Relaxed structures from a DFT study of interstitial H near the interface of pseudomorphic Al0.5Ga0.5N on GaN(0001)

They can include metastable forms and reference structures, such as a clean host or a free molecule. Learned potentials proposed many of the starting structures, and made any amorphous part.

A periodic cell (Al80Ga240HN320, charge +1), relaxed in HSE06:
641
Lattice="12.7344 11.0283 0 -12.7344 11.0283 0 0 0 25.6158" pbc="T T T"
N 0.001 1.84 0.731
N -4.777 4.594 0.687
N -1.591 4.596 0.732
N 1.589 4.594 0.684
N 4.778 4.597 0.725
N -6.37 7.352 0.684
N -3.182 7.354 0.731
N -0.003 7.352 0.684
N 3.186 7.354 0.726
N 6.365 7.351 0.681
N -11.141 10.11 0.726
N -7.962 10.109 0.681
N -4.774 10.112 0.726
N -1.594 10.11 0.681
N 1.594 10.111 0.726
N 4.773 10.108 0.681
N 7.96 10.111 0.729
N 11.14 10.108 0.684
N -9.552 12.865 0.681
N -6.366 12.868 0.725
N -3.186 12.866 0.68
N 0.001 12.868 0.725
N 3.18 12.866 0.681
N 6.369 12.868 0.731
N 9.548 12.866 0.687
N -4.778 15.622 0.68
N -1.591 15.625 0.725
N 1.588 15.623 0.681
N 4.776 15.625 0.729
N -3.182 18.38 0.725
N -0.003 18.379 0.681
N 3.184 18.382 0.726
Ga -3.189 3.674 1.336
Ga 0.005 3.68 1.348
Ga 3.18 3.673 1.331
Ga -4.782 6.431 1.334
Ga -1.586 6.437 1.348
Ga 1.588 6.432 1.33
Ga 4.781 6.436 1.345
Ga -9.546 9.194 1.345
Ga -6.373 9.19 1.331
Ga -3.179 9.197 1.344
Ga -0.005 9.19 1.331
Ga 3.188 9.194 1.345
Ga 6.361 9.186 1.331
Ga 9.555 9.191 1.344
Ga -11.136 11.949 1.344
Ga -7.963 11.945 1.332
Ga -1.598 11.947 1.332
Ga 4.767 11.944 1.331
Ga 7.964 11.949 1.348
Ga 11.137 11.944 1.334
Ga -4.771 11.952 1.345
Ga 1.595 11.951 1.345
Ga -6.362 14.708 1.345
Ga -3.189 14.702 1.332
Ga 0.004 14.708 1.345
Ga 3.176 14.702 1.331
Ga 6.371 14.709 1.348
Ga -4.781 17.458 1.332
Ga -1.587 17.463 1.345
Ga 1.586 17.459 1.332
Ga 4.778 17.466 1.344
Ga -0.004 20.214 1.331
N -3.186 3.675 3.305
N 0.001 3.68 3.308
N 3.184 3.675 3.293
N -4.779 6.432 3.3
N -1.589 6.434 3.308
N 1.592 6.434 3.292
N 4.777 6.434 3.302
N -9.549 9.192 3.302
N -6.37 9.192 3.293
N -3.182 9.196 3.3
N -0.002 9.193 3.293
N 3.184 9.192 3.302
N 6.363 9.188 3.293
N 9.552 9.188 3.3
N -11.138 11.947 3.3
N -7.96 11.947 3.294
N -1.594 11.948 3.294
N 1.592 11.949 3.302
N 4.77 11.945 3.292
N 7.962 11.948 3.308
N 11.138 11.946 3.3
N -4.774 11.95 3.302
N -6.365 14.706 3.302
N -3.186 14.704 3.294
N 0.001 14.706 3.302
N 3.179 14.703 3.293
N 6.369 14.708 3.308
N -4.778 17.46 3.294
N -1.59 17.462 3.302
N 1.589 17.46 3.294
N 4.774 17.465 3.3
N -0.001 20.216 3.293
Ga 0.004 1.835 3.918
Ga -4.775 4.596 3.935
Ga -1.593 4.595 3.931
Ga 1.599 4.599 3.924
Ga 4.776 4.595 3.927
Ga -6.372 7.357 3.925
Ga -3.185 7.359 3.918
Ga 0.006 7.358 3.924
Ga 3.185 7.353 3.927
Ga 6.368 7.351 3.93
Ga -11.143 10.108 3.926
Ga -7.959 10.112 3.93
Ga -4.778 10.112 3.926
Ga -1.591 10.114 3.93
Ga 1.591 10.111 3.927
Ga 4.775 10.109 3.93
Ga 7.957 10.102 3.921
Ga 11.143 10.103 3.925
Ga -9.548 12.867 3.929
Ga -6.368 12.867 3.928
Ga -3.183 12.869 3.931
Ga -0.002 12.867 3.928
Ga 3.182 12.867 3.93
Ga 6.361 12.863 3.918
Ga 9.551 12.867 3.935
Ga -4.774 15.624 3.931
Ga -1.594 15.622 3.928
Ga 1.59 15.624 3.93
Ga 4.768 15.626 3.921
Ga -3.185 18.377 3.927
Ga 0 18.379 3.93
Ga 3.18 18.381 3.927
N 0.006 1.834 5.878
N -4.774 4.595 5.911
N -1.594 4.595 5.91
N 1.6 4.599 5.883
N 4.777 4.595 5.888
N -6.375 7.358 5.884
N -3.185 7.362 5.878
N 0.007 7.359 5.883
N 3.185 7.353 5.888
N 6.367 7.35 5.89
N -11.143 10.107 5.888
N -7.961 10.112 5.89
N -4.778 10.112 5.888
N -1.591 10.112 5.89
N 1.593 10.112 5.888
N 4.775 10.108 5.89
N 7.957 10.101 5.882
N 11.143 10.101 5.884
N -9.549 12.867 5.889
N -6.368 12.867 5.889
N -3.184 12.867 5.891
N -0.001 12.867 5.889
N 3.182 12.868 5.89
N 6.359 12.862 5.879
N 9.55 12.869 5.912
N -4.775 15.623 5.891
N -1.594 15.623 5.889
N 1.589 15.624 5.89
N 4.767 15.627 5.882
N -3.185 18.378 5.889
N -0.001 18.378 5.89
N 3.181 18.381 5.889
Ga -3.184 3.677 6.527
Ga 0.019 3.669 6.495
Ga 3.19 3.676 6.519
Ga 1.595 6.436 6.518
Ga 4.775 6.432 6.521
Ga -4.779 6.455 6.496
Ga -1.589 6.455 6.495
Ga -9.551 9.19 6.521
Ga -6.37 9.197 6.519
Ga -3.185 9.2 6.518
Ga 0.002 9.197 6.519
Ga 3.182 9.19 6.521
Ga 6.364 9.185 6.519
Ga 9.55 9.185 6.519
Ga -11.136 11.943 6.518
Ga -7.957 11.949 6.521
Ga 1.589 11.949 6.521
Ga 4.768 11.944 6.519
Ga 7.942 11.934 6.497
Ga 11.158 11.934 6.497
Ga -4.776 11.951 6.521
Ga -1.592 11.951 6.522
Ga -6.366 14.705 6.522
Ga -3.184 14.705 6.522
Ga -0.003 14.705 6.522
Ga 3.177 14.705 6.519
Ga 6.347 14.697 6.496
Ga -4.776 17.46 6.522
Ga -1.593 17.459 6.522
Ga 1.59 17.46 6.521
Ga 4.771 17.464 6.518
Ga 0.003 20.213 6.519
N 0.031 3.665 8.456
N 3.191 3.675 8.478
N 1.591 6.434 8.479
N 4.773 6.431 8.483
N -4.782 6.466 8.455
N -1.587 6.467 8.456
N -9.55 9.19 8.483
N -6.37 9.199 8.479
N -3.185 9.196 8.481
N 0.002 9.2 8.478
N 3.181 9.19 8.483
N 6.361 9.184 8.479
N 9.55 9.189 8.482
N -11.139 11.945 8.481
N -7.959 11.95 8.48
N -4.776 11.95 8.483
N -1.593 11.95 8.481
N 1.59 11.95 8.483
N 4.771 11.945 8.479
N 7.933 11.926 8.458
N 11.167 11.926 8.455
N -6.366 14.704 8.483
N -3.184 14.705 8.481
N -0.004 14.704 8.483
N 3.175 14.703 8.479
N 6.335 14.694 8.457
N -4.776 17.461 8.481
N -1.593 17.461 8.483
N 1.592 17.46 8.481
N 4.774 17.462 8.482
N 0.005 20.212 8.479
N -3.184 3.677 8.576
Ga -4.863 4.647 9.021
Ga -1.504 4.647 9.02
Ga 9.551 12.765 9.021
Ga 0.009 1.831 9.109
Ga 1.614 4.599 9.111
Ga 4.78 4.594 9.117
Ga 6.366 7.347 9.114
Ga -6.38 7.371 9.112
Ga -3.186 7.365 9.109
Ga 0.013 7.372 9.111
Ga 3.185 7.353 9.116
Ga -11.142 10.105 9.116
Ga -7.961 10.115 9.114
Ga -4.778 10.115 9.116
Ga -1.591 10.116 9.113
Ga 1.592 10.114 9.116
Ga 4.773 10.107 9.113
Ga 7.948 10.089 9.115
Ga 11.151 10.09 9.112
Ga -9.546 12.867 9.113
Ga -6.368 12.867 9.117
Ga -3.183 12.869 9.114
Ga -0.003 12.867 9.117
Ga 3.18 12.867 9.113
Ga 6.355 12.86 9.11
Ga -4.774 15.623 9.114
Ga -1.595 15.622 9.117
Ga 1.586 15.623 9.114
Ga 4.752 15.625 9.115
Ga -3.186 18.375 9.116
Ga 0.002 18.375 9.114
Ga 3.178 18.381 9.116
Ga -3.183 3.678 10.952
N -4.81 4.618 11.011
N -1.556 4.617 11.012
N 9.552 12.827 11.011
N -0.008 1.839 11.071
N 1.592 4.596 11.07
N 4.772 4.594 11.077
N -3.187 7.346 11.071
N -6.364 7.353 11.071
N 0 7.354 11.07
N 3.18 7.351 11.077
N 6.368 7.354 11.072
N -11.147 10.109 11.077
N -7.959 10.111 11.072
N -4.779 10.107 11.077
N -1.591 10.11 11.071
N 1.589 10.108 11.077
N 4.778 10.112 11.071
N 7.955 10.111 11.077
N 11.144 10.113 11.071
N -9.551 12.868 11.071
N -6.371 12.865 11.077
N -3.183 12.867 11.072
N -0.003 12.865 11.078
N 3.187 12.868 11.072
N 6.368 12.868 11.072
N -4.774 15.625 11.072
N -1.595 15.622 11.078
N 1.593 15.625 11.072
N 4.774 15.621 11.077
N -3.187 18.38 11.077
N 0.001 18.382 11.072
N 3.181 18.379 11.077
Ga 0.009 3.672 11.703
Ga 3.184 3.674 11.716
Ga -4.777 6.441 11.716
Ga -1.592 6.445 11.703
Ga 1.59 6.433 11.716
Ga 4.777 6.434 11.705
Ga -9.55 9.191 11.705
Ga -6.372 9.193 11.716
Ga -3.183 9.196 11.704
Ga -0.002 9.193 11.716
Ga 3.184 9.192 11.705
Ga 6.362 9.187 11.716
Ga 9.551 9.189 11.706
Ga -11.139 11.947 11.704
Ga -7.962 11.947 11.716
Ga -4.774 11.95 11.705
Ga -1.595 11.947 11.716
Ga 1.592 11.949 11.705
Ga 4.769 11.945 11.716
Ga 7.952 11.946 11.706
Ga 11.148 11.943 11.716
Ga -6.365 14.705 11.705
Ga -3.187 14.703 11.716
Ga 0 14.705 11.705
Ga 3.177 14.703 11.716
Ga 6.362 14.7 11.706
Ga -4.779 17.459 11.716
Ga -1.591 17.461 11.705
Ga 1.588 17.46 11.716
Ga 4.774 17.464 11.705
Ga -0.001 20.214 11.716
H -3.193 3.67 12.907
N 0.024 3.696 13.657
N 3.152 3.659 13.682
N -4.807 6.41 13.683
N -1.563 6.445 13.656
N 1.559 6.415 13.683
N 4.804 6.451 13.659
N -9.522 9.209 13.659
N -6.398 9.173 13.682
N -3.154 9.203 13.658
N -0.032 9.173 13.682
N 3.214 9.209 13.659
N 6.336 9.174 13.683
N 9.58 9.21 13.66
N -7.992 11.93 13.682
N -1.623 11.929 13.682
N 4.749 11.933 13.683
N 11.106 11.933 13.683
N -11.118 11.968 13.658
N -4.746 11.964 13.659
N 1.623 11.965 13.659
N 7.995 11.969 13.659
N -6.338 14.722 13.659
N -3.215 14.687 13.683
N 0.03 14.722 13.659
N 3.153 14.687 13.683
N 6.403 14.726 13.659
N -4.807 17.445 13.683
N 1.561 17.444 13.683
N -1.562 17.48 13.659
N 4.806 17.479 13.66
N -0.031 20.202 13.683
N -3.214 3.659 13.914
Ga 0.003 1.839 14.288
Al -4.828 4.624 14.332
Ga -1.537 4.628 14.342
Al 1.596 4.595 14.268
Ga 4.779 4.597 14.28
Al -6.374 7.358 14.268
Ga -3.182 7.356 14.288
Al 0.002 7.358 14.268
Ga 3.186 7.355 14.28
Al 6.365 7.35 14.266
Ga -11.141 10.111 14.281
Al -7.962 10.11 14.266
Ga -4.774 10.112 14.28
Al -1.594 10.109 14.267
Ga 1.594 10.112 14.28
Al 4.773 10.109 14.267
Ga 7.958 10.104 14.282
Al 11.143 10.102 14.268
Al 9.549 12.808 14.332
Al -9.553 12.866 14.267
Ga -6.366 12.868 14.279
Al -3.186 12.866 14.266
Ga 0.001 12.868 14.279
Al 3.181 12.866 14.267
Ga 6.369 12.868 14.288
Al -4.777 15.622 14.266
Ga -1.591 15.624 14.279
Al 1.588 15.623 14.266
Ga 4.769 15.626 14.282
Ga -3.182 18.38 14.28
Al -0.002 18.378 14.266
Ga 3.183 18.383 14.28
N 0.026 1.856 16.242
N -4.819 4.582 16.204
N 1.556 4.575 16.162
N 4.803 4.612 16.236
N -6.399 7.334 16.163
N -0.036 7.333 16.162
N 6.333 7.334 16.161
N -3.156 7.367 16.242
N 3.21 7.369 16.237
N -11.115 10.127 16.237
N -7.993 10.091 16.161
N -4.747 10.125 16.237
N -1.626 10.09 16.161
N 1.619 10.126 16.236
N 4.742 10.091 16.162
N 7.986 10.127 16.239
N 11.11 10.092 16.163
N -9.585 12.848 16.162
N -3.217 12.847 16.161
N 3.151 12.848 16.162
N 9.517 12.836 16.204
N -6.34 12.883 16.236
N 0.028 12.883 16.236
N 6.397 12.884 16.243
N -4.809 15.605 16.161
N -1.564 15.64 16.236
N 1.559 15.605 16.161
N 4.803 15.639 16.239
N -3.156 18.398 16.237
N -0.033 18.362 16.161
N 3.212 18.397 16.237
N -1.556 4.617 16.275
Ga -3.195 3.671 16.836
Al 0.013 3.677 16.825
Ga 3.175 3.671 16.809
Ga -4.788 6.44 16.83
Al -1.585 6.446 16.825
Ga 1.582 6.428 16.81
Al 4.779 6.436 16.803
Al -9.546 9.194 16.803
Ga -6.378 9.188 16.809
Al -3.179 9.196 16.806
Ga -0.01 9.187 16.809
Al 3.187 9.193 16.803
Ga 6.355 9.183 16.81
Al 9.555 9.193 16.806
Al -11.136 11.95 16.806
Ga -7.969 11.943 16.807
Ga -1.602 11.943 16.807
Ga 4.763 11.941 16.811
Al 7.956 11.943 16.826
Ga 11.141 11.934 16.83
Al -4.771 11.951 16.802
Al 1.596 11.951 16.803
Al -6.362 14.708 16.802
Ga -3.194 14.699 16.806
Al 0.004 14.708 16.802
Ga 3.171 14.699 16.809
Al 6.362 14.705 16.826
Ga -4.786 17.456 16.807
Al -1.588 17.464 16.802
Ga 1.582 17.456 16.808
Al 4.779 17.465 16.806
Ga -0.009 20.211 16.809
N 0.036 3.694 18.711
N -1.559 6.456 18.711
N 4.808 6.453 18.696
N -9.518 9.21 18.697
N -3.151 9.21 18.698
N 3.217 9.21 18.697
N 9.584 9.211 18.699
N -11.109 11.967 18.699
N -4.742 11.967 18.696
N 1.625 11.967 18.696
N 7.988 11.965 18.713
N -6.334 14.724 18.695
N 0.033 14.724 18.695
N 6.397 14.722 18.712
N -1.559 17.482 18.696
N 4.809 17.481 18.699
N -3.216 3.658 18.784
N 3.151 3.658 18.766
N -4.808 6.419 18.78
N 1.559 6.415 18.767
N -6.4 9.173 18.767
N -0.032 9.172 18.766
N 6.334 9.172 18.767
N -7.992 11.93 18.765
N -1.624 11.929 18.765
N 4.742 11.929 18.768
N 11.113 11.928 18.78
N -3.216 14.686 18.764
N 3.151 14.686 18.767
N -4.808 17.444 18.765
N 1.56 17.443 18.765
N -0.032 20.2 18.767
Ga 0.011 1.841 19.349
Al -4.785 4.593 19.348
Ga -1.582 4.602 19.349
Al 1.588 4.593 19.343
Ga 4.784 4.6 19.337
Al 6.36 7.348 19.336
Al -6.376 7.352 19.343
Ga -3.176 7.362 19.349
Al -0.004 7.352 19.343
Ga 3.192 7.357 19.337
Ga -11.135 10.114 19.338
Al -7.966 10.107 19.336
Ga -4.768 10.116 19.338
Al -1.598 10.107 19.337
Ga 1.6 10.115 19.337
Al 4.768 10.105 19.337
Ga 7.965 10.11 19.344
Al 11.137 10.103 19.343
Al -9.557 12.863 19.337
Ga -6.359 12.872 19.335
Al -3.19 12.864 19.334
Ga 0.007 12.872 19.336
Al 3.176 12.863 19.337
Ga 6.37 12.869 19.35
Al 9.544 12.86 19.348
Al -4.782 15.62 19.334
Ga -1.585 15.628 19.335
Al 1.584 15.62 19.336
Ga 4.779 15.63 19.344
Ga -3.176 18.384 19.337
Al -0.007 18.376 19.336
Ga 3.19 18.386 19.337
N -4.812 4.576 21.237
N 1.557 4.576 21.233
N -6.404 7.333 21.233
N -0.035 7.333 21.233
N 6.332 7.332 21.227
N -7.995 10.09 21.227
N -1.627 10.09 21.228
N 4.74 10.089 21.229
N 11.107 10.088 21.233
N -9.587 12.847 21.229
N -3.219 12.847 21.226
N 3.148 12.847 21.229
N 9.515 12.846 21.237
N -4.811 15.603 21.226
N 1.556 15.603 21.227
N -0.036 18.36 21.227
N 0.03 1.856 21.306
N -1.562 4.614 21.306
N 4.805 4.613 21.296
N -3.154 7.371 21.305
N 3.213 7.37 21.297
N -11.113 10.127 21.298
N -4.746 10.127 21.298
N 1.622 10.127 21.297
N 7.989 10.126 21.302
N -6.337 12.884 21.296
N 0.03 12.884 21.296
N 6.396 12.884 21.306
N -1.562 15.641 21.295
N 4.804 15.642 21.302
N -3.154 18.398 21.297
N 3.213 18.398 21.297
Ga -3.194 3.671 21.873
Al 0.006 3.68 21.873
Ga 3.175 3.671 21.867
Ga -4.787 6.429 21.872
Al -1.586 6.438 21.873
Ga 1.583 6.429 21.869
Al 4.78 6.436 21.866
Al -9.546 9.194 21.867
Ga -6.378 9.186 21.867
Al -3.179 9.196 21.87
Ga -0.01 9.186 21.867
Al 3.188 9.194 21.867
Ga 6.356 9.183 21.868
Al 9.555 9.192 21.871
Al -11.136 11.95 21.871
Ga -7.969 11.942 21.865
Ga -1.603 11.943 21.865
Ga 4.763 11.941 21.869
Al 7.963 11.949 21.873
Ga 11.132 11.94 21.872
Al -4.771 11.952 21.866
Al 1.596 11.951 21.867
Al -6.362 14.708 21.866
Ga -3.194 14.699 21.864
Al 0.004 14.708 21.866
Ga 3.171 14.699 21.867
Al 6.37 14.708 21.873
Ga -4.786 17.455 21.865
Al -1.587 17.464 21.866
Ga 1.581 17.456 21.865
Al 4.779 17.466 21.871
Ga -0.01 20.212 21.867
N -3.218 3.657 23.831
N 0.035 3.697 23.767
N 3.15 3.657 23.825
N -4.81 6.415 23.829
N 1.558 6.414 23.827
N -1.557 6.454 23.767
N 4.81 6.454 23.761
N -9.516 9.211 23.761
N -6.402 9.172 23.825
N -3.149 9.212 23.765
N -0.034 9.172 23.825
N 3.218 9.211 23.761
N 6.333 9.171 23.825
N 9.585 9.21 23.765
N -7.993 11.928 23.823
N -1.626 11.929 23.823
N 4.741 11.928 23.827
N 11.108 11.928 23.83
N -11.107 11.968 23.765
N -4.741 11.969 23.761
N 1.626 11.968 23.761
N 7.994 11.968 23.768
N -6.332 14.725 23.76
N -3.218 14.685 23.822
N 0.034 14.725 23.76
N 3.149 14.685 23.825
N 6.402 14.725 23.768
N -4.81 17.442 23.823
N 1.557 17.442 23.823
N -1.557 17.482 23.761
N 4.81 17.482 23.765
N -0.034 20.199 23.825
Ga 0.006 1.841 24.393
Al -4.78 4.594 24.403
Ga -1.587 4.599 24.394
Al 1.589 4.594 24.4
Ga 4.782 4.599 24.389
Al 6.364 7.35 24.398
Al -6.372 7.352 24.4
Ga -3.179 7.357 24.393
Al -0.004 7.352 24.4
Ga 3.19 7.356 24.389
Ga -11.137 10.112 24.39
Al -7.963 10.108 24.398
Ga -4.771 10.115 24.389
Al -1.596 10.109 24.398
Ga 1.597 10.114 24.389
Al 4.771 10.107 24.399
Ga 7.963 10.112 24.391
Al 11.139 10.107 24.4
Al -9.554 12.865 24.398
Ga -6.362 12.87 24.388
Al -3.188 12.865 24.397
Ga 0.004 12.87 24.388
Al 3.178 12.865 24.398
Ga 6.371 12.869 24.393
Al 9.547 12.864 24.403
Al -4.779 15.621 24.397
Ga -1.587 15.627 24.388
Al 1.587 15.622 24.398
Ga 4.779 15.627 24.391
Ga -3.179 18.382 24.389
Al -0.004 18.378 24.398
Ga 3.187 18.384 24.389
